Relaxed structures: I4/mcm Ir3Si(101) on P63/mmc Sc2O2S(0001)

3 cells of Ir3Si(101) on 7 of Sc2O2S(0001), with [13-1] along [5-4-10]; the film is strained by +3.1% and −2.0% in the plane and +0.0% along its normal. The learned potential PET-MAD placed the film on the substrate, for up to three pairs of terminations. DFT then relaxed up to 6 Å on each side of the interface, with the rest of the substrate held and the rest of the film rigid, and the same atoms of each slab alone.

The interface (54 Ir, 42 O, 21 S, 42 Sc and 18 Si atoms), relaxed in r2SCAN+rVV10:
177
Lattice="-1.7637 9.1644 0 -7.0548 -6.1096 0 0 0 44.8" pbc="T T F"
O -7.058 -4.072 7.243
O -5.294 -1.017 7.243
O -1.766 -1.017 7.243
O -7.057 2.038 7.243
O -3.53 2.038 7.243
O -5.294 5.092 7.243
O -1.766 5.092 7.243
Sc -7.059 -2.037 7.82
Sc -3.532 -2.037 7.82
Sc -5.295 1.018 7.82
Sc -1.768 1.018 7.82
Sc -7.059 4.072 7.82
Sc -3.532 4.073 7.82
Sc -1.768 7.127 7.82
S -5.295 -3.056 9.603
S -7.059 -0.001 9.603
S -3.531 -0.001 9.603
S -0.004 -0.001 9.603
S -5.295 3.054 9.603
S -1.768 3.054 9.603
S -3.531 6.108 9.603
Sc -7.058 -2.038 11.392
Sc -3.531 -2.038 11.392
Sc -5.294 1.017 11.392
Sc -1.767 1.016 11.392
Sc -7.058 4.071 11.392
Sc -3.531 4.071 11.392
Sc -1.767 7.126 11.392
O -7.059 -4.073 11.907
O -5.295 -1.019 11.907
O -1.768 -1.019 11.907
O -7.059 2.036 11.907
O -3.531 2.036 11.907
O -5.295 5.091 11.907
O -1.768 5.091 11.907
O -7.055 -2.036 13.538
O -3.527 -2.037 13.538
O -5.291 1.018 13.538
O -1.764 1.018 13.538
O -7.055 4.073 13.538
O -3.527 4.073 13.538
O -1.764 7.128 13.538
Sc -7.055 -4.073 14.061
Sc -5.291 -1.018 14.061
Sc -1.764 -1.018 14.061
Sc -7.055 2.037 14.061
Sc -3.527 2.037 14.061
Sc -5.291 5.091 14.061
Sc -1.764 5.091 14.061
S -5.291 -3.055 15.854
S -7.055 0 15.854
S -3.527 0 15.854
S 0 0 15.854
S -5.291 3.055 15.854
S -1.764 3.055 15.854
S -3.527 6.11 15.854
Sc -7.055 -4.073 17.646
Sc -5.291 -1.018 17.646
Sc -1.764 -1.018 17.646
Sc -7.055 2.037 17.646
Sc -3.527 2.037 17.646
Sc -5.291 5.091 17.646
Sc -1.764 5.091 17.646
O -7.055 -2.036 18.17
O -3.527 -2.037 18.17
O -5.291 1.018 18.17
O -1.764 1.018 18.17
O -7.055 4.073 18.17
O -3.527 4.073 18.17
O -1.764 7.128 18.17
O -7.047 -4.069 19.79
O -5.298 -1.019 19.802
O -1.765 -1.013 19.797
O -7.056 2.037 19.794
O -3.531 2.031 19.789
O -5.294 5.09 19.797
O -1.756 5.097 19.794
Sc -7.055 -2.036 20.298
Sc -3.521 -2.042 20.326
Sc -5.291 1.021 20.305
Sc -1.761 1.017 20.304
Sc -7.055 4.071 20.317
Sc -3.527 4.08 20.308
Sc -1.774 7.135 20.328
S -1.767 3.034 22.045
S -5.278 -3.04 22.132
S -3.547 -0.028 22.109
S -7.086 0.056 22.124
S -5.297 3.035 22.095
S -8.789 3.078 22.12
S -3.517 6.122 22.111
Sc -7.123 -1.939 23.794
Sc -1.765 0.974 23.815
Sc -3.499 3.977 23.813
Sc -5.308 1.029 23.891
Sc -7.032 4.152 23.938
Sc -3.529 -2.048 23.971
Sc -1.726 7.15 24.055
O -7.123 -3.921 24.43
O -5.371 -0.982 24.366
O -1.715 -1.009 24.375
O -3.506 1.903 24.407
O -5.169 5.023 24.379
O -1.857 4.993 24.385
O -7.021 2.186 24.458
Si -7.363 -3.932 26.202
Ir -6.265 -1.036 26.323
Ir -1.144 -0.072 26.302
Ir -4.718 4.176 26.347
Ir -7.175 3.028 26.546
Ir -1.849 4.174 26.478
Ir -3.316 1.651 26.603
Ir -3.623 -1.142 26.728
Ir -5.062 -3.42 26.827
Si -5.664 1.162 26.822
Si -3.752 6.246 26.796
Ir -1.429 6.822 26.889
Ir -7.016 -2.533 28.425
Ir -5.12 2.686 28.524
Si -2.778 3.121 28.485
Ir -1.699 -1.442 28.608
Ir -1.267 1.217 28.636
Si -4.734 -1.921 28.779
Ir -6.547 0.146 28.783
Si -8.228 2.125 28.775
Ir -4.82 5.328 28.827
Ir -5.622 -4.853 28.962
Ir -3.819 0.332 29.004
Ir -2.073 5.343 29.04
Ir -1.521 3.209 30.603
Ir -3.263 -1.829 30.688
Ir -6.77 2.212 30.657
Ir -5.833 -2.827 30.918
Si -2.387 0.392 30.921
Si -5.951 4.433 30.946
Si -7.701 -0.701 30.989
Ir -4.054 2.267 30.97
Ir -2.279 7.348 30.974
Ir -7.143 -5.227 31.192
Ir -5.379 -0.136 31.192
Ir -3.615 4.955 31.192
Ir -3.851 -3.3 32.867
Ir -7.379 0.773 32.867
Ir -2.088 1.791 32.867
Si -6.825 -3.772 33.104
Ir -3.397 -0.593 33.096
Si -5.062 1.32 33.104
Ir -6.924 3.48 33.096
Ir -1.633 4.499 33.096
Si -3.298 6.411 33.104
Ir -5.929 -1.556 33.401
Ir -0.638 -0.537 33.401
Ir -4.165 3.536 33.401
Ir -5.375 -3.725 35.044
Ir -3.611 1.367 35.044
Ir -1.847 6.458 35.044
Ir -6.171 0.425 35.273
Ir -0.879 1.444 35.273
Ir -4.407 5.517 35.273
Si -4.521 -1.481 35.39
Si -8.048 2.592 35.39
Si -2.757 3.611 35.39
Ir -7.489 -1.953 35.511
Ir -2.198 -0.935 35.511
Ir -5.725 3.138 35.511
Ir -5.977 -5.106 37.278
Ir -4.213 -0.015 37.278
Ir -2.45 5.076 37.278
Ir -5.558 -2.408 37.415
Ir -3.794 2.684 37.415
Ir -2.031 7.775 37.415
Si -7.136 -0.576 37.51
Si -1.845 0.442 37.51
Si -5.373 4.516 37.51
Ir -2.876 -2.407 37.584
Ir -6.404 1.666 37.584
Ir -1.113 2.684 37.584

The strained slab of I4/mcm Ir3Si(101) alone (54 Ir and 18 Si atoms), relaxed in r2SCAN+rVV10:
72
Lattice="-1.7637 9.1644 0 -7.0548 -6.1096 0 0 0 25.6" pbc="T T F"
Ir -6.374 -0.946 7.21
Ir -1.083 0.072 7.21
Ir -4.611 4.145 7.21
Si -7.422 -3.781 7.276
Si -5.659 1.31 7.276
Si -3.895 6.401 7.276
Ir -3.713 -0.955 7.405
Ir -7.24 3.118 7.404
Ir -1.949 4.136 7.404
Ir -5.027 -3.383 7.577
Ir -3.264 1.708 7.577
Ir -1.5 6.8 7.577
Ir -6.995 -2.426 9.276
Ir -1.704 -1.408 9.276
Ir -5.231 2.665 9.276
Si -4.667 -1.934 9.472
Ir -6.546 0.266 9.524
Ir -1.255 1.284 9.524
Si -8.194 2.139 9.472
Si -2.903 3.157 9.472
Ir -4.782 5.357 9.524
Ir -5.605 -4.77 9.783
Ir -3.841 0.321 9.783
Ir -2.077 5.413 9.783
Ir -3.261 -1.818 11.426
Ir -6.789 2.255 11.426
Ir -1.498 3.273 11.426
Ir -5.817 -2.778 11.698
Si -7.682 -0.618 11.71
Si -2.391 0.4 11.71
Ir -4.053 2.313 11.698
Si -5.919 4.473 11.71
Ir -2.289 7.404 11.698
Ir -7.137 -5.186 11.962
Ir -5.373 -0.094 11.962
Ir -3.609 4.997 11.962
Ir -3.845 -3.258 13.637
Ir -7.373 0.815 13.637
Ir -2.082 1.833 13.637
Si -6.819 -3.729 13.874
Ir -3.391 -0.551 13.865
Si -5.056 1.362 13.874
Ir -6.918 3.522 13.865
Ir -1.627 4.541 13.865
Si -3.292 6.453 13.874
Ir -5.923 -1.514 14.17
Ir -0.632 -0.495 14.17
Ir -4.159 3.578 14.17
Ir -5.369 -3.683 15.814
Ir -3.605 1.409 15.814
Ir -1.841 6.5 15.814
Ir -6.165 0.467 16.043
Ir -0.874 1.486 16.043
Ir -4.401 5.559 16.043
Si -4.515 -1.439 16.16
Si -8.042 2.634 16.16
Si -2.751 3.653 16.16
Ir -7.483 -1.911 16.281
Ir -2.192 -0.893 16.281
Ir -5.719 3.18 16.281
Ir -5.971 -5.064 18.048
Ir -4.207 0.027 18.048
Ir -2.444 5.118 18.048
Ir -5.552 -2.366 18.184
Ir -3.788 2.726 18.184
Ir -2.025 7.817 18.184
Si -7.13 -0.534 18.279
Si -1.839 0.484 18.279
Si -5.367 4.557 18.279
Ir -2.87 -2.365 18.354
Ir -6.398 1.708 18.354
Ir -1.107 2.726 18.354
